Relaxed structures: Pmmn TaNi3(001) on P-3m1 Ge2Sb2Te5(0001)

3 cells of TaNi3(001) on 4 of Ge2Sb2Te5(0001), with [100] along [11-20]; the film is strained by +1.1% and −2.8% in the plane and +0.9% along its normal. The learned potential PET-MAD placed the film on the substrate, for up to three pairs of terminations. DFT then relaxed up to 6 Å on each side of the interface, with the rest of the substrate held and the rest of the film rigid, and the same atoms of each slab alone.

The interface (16 Ge, 54 Ni, 16 Sb, 18 Ta and 40 Te atoms), relaxed in r2SCAN+rVV10:
144
Lattice="4.2433 0 0 0 14.6991 0 0 0 60.48" pbc="T T F"
Te 2.125 1.227 7.401
Te 0.003 4.902 7.401
Te 2.125 8.577 7.401
Te 0.003 12.251 7.401
Sb 0.006 0.004 9.107
Sb 2.127 3.679 9.107
Sb 0.006 7.353 9.107
Sb 2.127 11.028 9.107
Te 0.002 2.452 11.123
Te 2.124 6.127 11.123
Te 0.002 9.802 11.123
Te 2.124 13.476 11.123
Ge 2.122 1.225 12.783
Ge 0 4.9 12.783
Ge 2.122 8.575 12.783
Ge 0 12.249 12.783
Te 0 0 14.501
Te 2.122 3.675 14.501
Te 0 7.349 14.501
Te 2.122 11.024 14.501
Ge 0 2.45 16.22
Ge 2.122 6.125 16.22
Ge 0 9.799 16.22
Ge 2.122 13.474 16.22
Te 2.122 1.225 17.88
Te 0 4.9 17.88
Te 2.122 8.575 17.88
Te 0 12.249 17.88
Sb 0 0 19.909
Sb 2.122 3.675 19.909
Sb 0 7.349 19.909
Sb 2.122 11.024 19.909
Te 0 2.45 21.611
Te 2.122 6.125 21.611
Te 0 9.799 21.611
Te 2.122 13.474 21.611
Te 2.122 1.225 24.722
Te 0 4.9 24.722
Te 2.122 8.575 24.722
Te 0 12.249 24.722
Sb 0 0 26.424
Sb 2.122 3.675 26.424
Sb 0 7.349 26.424
Sb 2.122 11.024 26.424
Te 0 2.45 28.454
Te 2.122 6.125 28.454
Te 0 9.799 28.454
Te 2.122 13.474 28.454
Ge 2.122 1.225 30.113
Ge 0 4.9 30.113
Ge 2.122 8.575 30.113
Ge 0 12.249 30.113
Te 0 0 31.832
Te 2.122 3.675 31.832
Te 0 7.349 31.832
Te 2.122 11.024 31.832
Ge 0 2.45 33.55
Ge 2.122 6.125 33.55
Ge 0 9.799 33.55
Ge 2.122 13.474 33.55
Te 2.177 1.184 34.983
Te 0.086 12.258 35.218
Te 4.202 4.948 35.271
Te 2.127 8.678 35.326
Sb 1.657 10.838 37.117
Sb 1.25 2.339 37.436
Sb 4.205 7.085 37.378
Sb 3.377 0.328 37.582
Te 2.083 5.903 39.055
Te 4.234 9.269 39.872
Te 0.158 13.229 39.96
Te 4.106 2.98 40.07
Ni 2.122 7.245 41.32
Ni 2.107 4.838 41.444
Ni 2.125 9.731 41.358
Ni 2.17 12.213 41.417
Ni 2.092 14.627 41.446
Ni 2.055 2.386 41.469
Ni 4.242 8.473 42.189
Ta 4.209 1.164 42.332
Ni 4.238 3.684 42.348
Ta 4.233 6.09 42.328
Ta 0.024 10.964 42.291
Ni 4.231 13.436 42.335
Ta 2.126 8.515 43.619
Ta 2.114 3.622 43.72
Ni 2.138 10.966 43.7
Ta 2.114 13.416 43.69
Ni 2.097 1.166 43.75
Ni 2.116 6.072 43.759
Ni 4.233 2.387 44.532
Ni 4.24 4.871 44.537
Ni 0.001 7.304 44.501
Ni 0.007 9.746 44.492
Ni 0.003 12.177 44.525
Ni 4.231 14.646 44.543
Ni 2.122 4.858 45.95
Ni 2.123 7.301 45.922
Ni 2.125 9.747 45.914
Ni 2.124 12.182 45.936
Ni 2.119 14.649 45.946
Ni 2.12 2.387 45.951
Ni 0.001 3.621 46.68
Ni 0.001 8.521 46.68
Ni 0.001 13.421 46.68
Ta 0.001 1.171 46.829
Ta 0.001 6.071 46.829
Ta 0.001 10.971 46.829
Ta 2.123 3.621 48.172
Ta 2.123 8.521 48.172
Ta 2.123 13.42 48.172
Ni 2.123 1.171 48.321
Ni 2.123 6.071 48.321
Ni 2.123 10.971 48.321
Ni 0.001 2.394 49.045
Ni 0.002 4.849 49.044
Ni 0.001 7.293 49.045
Ni 0.002 9.749 49.044
Ni 0.001 12.193 49.045
Ni 0.002 14.649 49.044
Ni 2.124 2.401 50.474
Ni 2.124 4.84 50.473
Ni 2.124 7.301 50.474
Ni 2.124 9.739 50.473
Ni 2.124 12.201 50.474
Ni 2.124 14.639 50.473
Ni 0.003 3.622 51.162
Ni 0.003 8.522 51.162
Ni 0.003 13.421 51.162
Ta 0.002 1.173 51.358
Ta 0.002 6.072 51.358
Ta 0.002 10.972 51.358
Ta 2.125 3.621 52.676
Ta 2.125 8.52 52.676
Ta 2.125 13.42 52.676
Ni 2.124 1.169 52.843
Ni 2.124 6.069 52.843
Ni 2.124 10.969 52.843
Ni 0.002 2.38 53.5
Ni 0.001 4.861 53.5
Ni 0.002 7.28 53.5
Ni 0.001 9.761 53.5
Ni 0.002 12.18 53.5
Ni 0.001 14.66 53.5

The strained slab of Pmmn TaNi3(001) alone (54 Ni and 18 Ta atoms), relaxed in r2SCAN+rVV10:
72
Lattice="4.2433 0 0 0 14.6991 0 0 0 25.6" pbc="T T F"
Ni 2.104 2.447 6.777
Ni 2.104 4.885 6.777
Ni 2.105 7.347 6.777
Ni 2.104 9.785 6.777
Ni 2.104 12.247 6.777
Ni 2.105 14.685 6.777
Ni 4.226 3.667 7.393
Ni 4.226 8.566 7.393
Ni 4.226 13.466 7.393
Ta 4.227 1.217 7.646
Ta 4.226 6.116 7.646
Ta 4.226 11.016 7.646
Ta 2.104 3.667 8.914
Ta 2.105 8.566 8.914
Ta 2.104 13.466 8.914
Ni 2.104 1.217 9.133
Ni 2.104 6.116 9.133
Ni 2.104 11.016 9.133
Ni 4.226 2.442 9.825
Ni 4.226 4.891 9.825
Ni 4.226 7.341 9.825
Ni 4.226 9.791 9.825
Ni 4.226 12.241 9.825
Ni 4.226 14.691 9.825
Ni 2.104 2.443 11.248
Ni 2.104 4.89 11.247
Ni 2.104 7.343 11.248
Ni 2.104 9.79 11.247
Ni 2.104 12.243 11.248
Ni 2.104 14.689 11.247
Ni 4.226 3.667 11.98
Ni 4.226 8.566 11.98
Ni 4.226 13.466 11.98
Ta 4.226 1.217 12.129
Ta 4.226 6.116 12.129
Ta 4.226 11.016 12.129
Ta 2.104 3.666 13.472
Ta 2.104 8.566 13.472
Ta 2.104 13.466 13.472
Ni 2.104 1.217 13.621
Ni 2.104 6.117 13.621
Ni 2.104 11.016 13.621
Ni 4.226 2.439 14.345
Ni 4.228 4.895 14.344
Ni 4.226 7.339 14.345
Ni 4.228 9.794 14.344
Ni 4.226 12.239 14.345
Ni 4.228 14.694 14.344
Ni 2.106 2.447 15.774
Ni 2.106 4.885 15.773
Ni 2.106 7.347 15.774
Ni 2.106 9.785 15.773
Ni 2.106 12.246 15.774
Ni 2.106 14.685 15.773
Ni 4.228 3.667 16.462
Ni 4.228 8.567 16.462
Ni 4.228 13.467 16.462
Ta 4.227 1.218 16.658
Ta 4.227 6.118 16.658
Ta 4.227 11.017 16.658
Ta 2.106 3.666 17.976
Ta 2.106 8.566 17.976
Ta 2.106 13.466 17.976
Ni 2.105 1.215 18.143
Ni 2.105 6.115 18.143
Ni 2.105 11.014 18.143
Ni 4.226 0.007 18.8
Ni 4.227 2.426 18.8
Ni 4.226 4.906 18.8
Ni 4.227 7.326 18.8
Ni 4.226 9.806 18.8
Ni 4.227 12.225 18.8
